Relaxed structures: Zn0.125Cd0.875Se/Cd0.125Mg0.875Se0.8125Te0.1875 on Zn0.125Cd0.875Se(001)

Each layer is strained to the substrate's lattice, and an alloy is one quasirandom cell.

Bulk Cd0.125Mg0.875Se0.8125Te0.1875, strained in its (001) plane (2 Cd, 14 Mg, 13 Se and 3 Te atoms), relaxed in r2SCAN+rVV10:
32
Lattice="8.5659 0 0 0 8.5659 0 0 0 12.0743" pbc="T T T"
Mg 4.396 -0.001 0.632
Cd 8.513 0.007 0.62
Mg 8.561 4.284 0.739
Mg 4.287 4.287 0.771
Se 2.119 4.266 2.216
Se 6.442 4.32 2.181
Se 6.401 8.54 2.233
Te 2.18 0.019 2.273
Cd 6.425 2.176 3.745
Mg 6.516 6.4 3.673
Mg 2.006 6.293 3.79
Mg 2.117 2.276 3.858
Se 0.003 2.184 5.333
Se 4.26 2.194 5.31
Te 4.304 6.376 5.296
Se 8.509 6.385 5.308
Mg 8.456 0 6.723
Mg 4.394 0.112 6.792
Mg 8.559 4.285 6.842
Mg 4.285 4.173 6.943
Te 2.126 0 8.342
Se 6.443 0.021 8.344
Se 2.123 4.249 8.34
Se 6.443 4.271 8.323
Mg 6.429 2.17 9.795
Mg 6.405 6.402 9.775
Mg 2.162 2.23 9.938
Mg 2.164 6.292 9.894
Se 8.532 6.336 11.249
Se 4.337 2.187 11.327
Se 8.533 2.239 11.268
Se 4.322 6.382 11.314

A superlattice of the two layers (24 Cd, 20 Mg, 43 Se, 5 Te and 4 Zn atoms), relaxed in r2SCAN:
96
Lattice="8.5659 0 0 0 8.5659 0 0 0 36.2718" pbc="T T T"
Zn 8.539 0.035 0.704
Cd 8.51 4.269 0.7
Cd 4.3 0.097 0.777
Cd 4.335 4.184 0.824
Se 2.003 0.02 2.123
Se 6.551 0.134 2.22
Se 2.107 4.267 2.226
Se 6.459 4.155 2.37
Cd 2.106 2.114 3.745
Zn 6.473 2.108 3.74
Cd 2.116 6.455 3.694
Cd 6.44 6.47 3.69
Se 4.399 2.124 5.124
Se 8.455 2.135 5.202
Se 4.278 6.428 5.217
Se 8.561 6.423 5.261
Cd 4.299 0.021 6.743
Cd 4.302 4.251 6.746
Cd 8.546 0.012 6.773
Cd 8.545 4.264 6.778
Se 2.144 0.003 8.284
Se 2.139 4.281 8.316
Se 6.416 8.561 8.321
Se 6.423 4.285 8.353
Cd 2.105 2.123 9.858
Cd 6.452 2.122 9.878
Cd 2.103 6.447 9.878
Cd 6.448 6.442 9.894
Se 4.273 2.13 11.36
Se 4.278 6.436 11.396
Se 0.001 2.028 11.472
Se 8.553 6.548 11.509
Cd 4.306 0.018 12.941
Zn 8.539 0.028 12.931
Cd 4.295 4.266 12.895
Cd 8.555 4.272 12.905
Se 2.027 0.002 14.32
Se 6.533 0.108 14.414
Se 2.15 4.285 14.415
Se 6.417 4.172 14.461
Cd 2.15 2.112 15.916
Zn 6.43 2.143 15.859
Cd 6.436 6.425 15.863
Cd 2.132 6.458 15.913
Se 4.422 2.143 17.333
Se 8.439 2.206 17.295
Se 4.301 6.417 17.442
Se 8.552 6.356 17.444
Mg 4.426 0.02 18.793
Cd 8.485 0.051 18.822
Mg 8.562 4.229 18.874
Mg 4.293 4.256 18.86
Se 2.135 4.23 20.335
Se 6.433 4.304 20.304
Te 2.195 0.049 20.411
Se 6.388 8.545 20.427
Mg 6.53 6.381 21.804
Cd 6.42 2.191 21.913
Mg 2.027 6.293 21.877
Mg 2.139 2.275 22.023
Te 4.307 6.381 23.414
Se 8.535 6.378 23.418
Se 0.014 2.186 23.479
Se 4.262 2.19 23.481
Mg 8.464 8.555 24.84
Mg 4.39 0.096 24.944
Mg 8.554 4.293 24.97
Mg 4.287 4.195 25.068
Se 6.442 4.269 26.447
Te 2.118 0.009 26.482
Se 6.452 0.014 26.471
Se 2.121 4.27 26.457
Mg 6.426 2.168 27.92
Mg 6.412 6.398 27.893
Mg 2.148 2.262 28.05
Mg 2.156 6.301 28.023
Se 4.327 2.208 29.447
Se 8.527 2.248 29.384
Se 8.528 6.313 29.362
Se 4.323 6.363 29.426
Mg 4.385 8.559 30.778
Cd 8.519 8.563 30.777
Mg 8.546 4.279 30.94
Mg 4.298 4.297 30.997
Te 2.184 0.005 32.426
Se 2.099 4.277 32.429
Se 6.457 4.327 32.421
Se 6.393 8.527 32.36
Cd 6.438 2.118 33.919
Mg 6.562 6.456 33.86
Mg 2.1 2.245 34.019
Mg 1.987 6.322 33.99
Se 4.245 2.165 35.408
Te 4.319 6.402 35.434
Se 0.008 2.041 35.509
Se 8.512 6.537 35.54
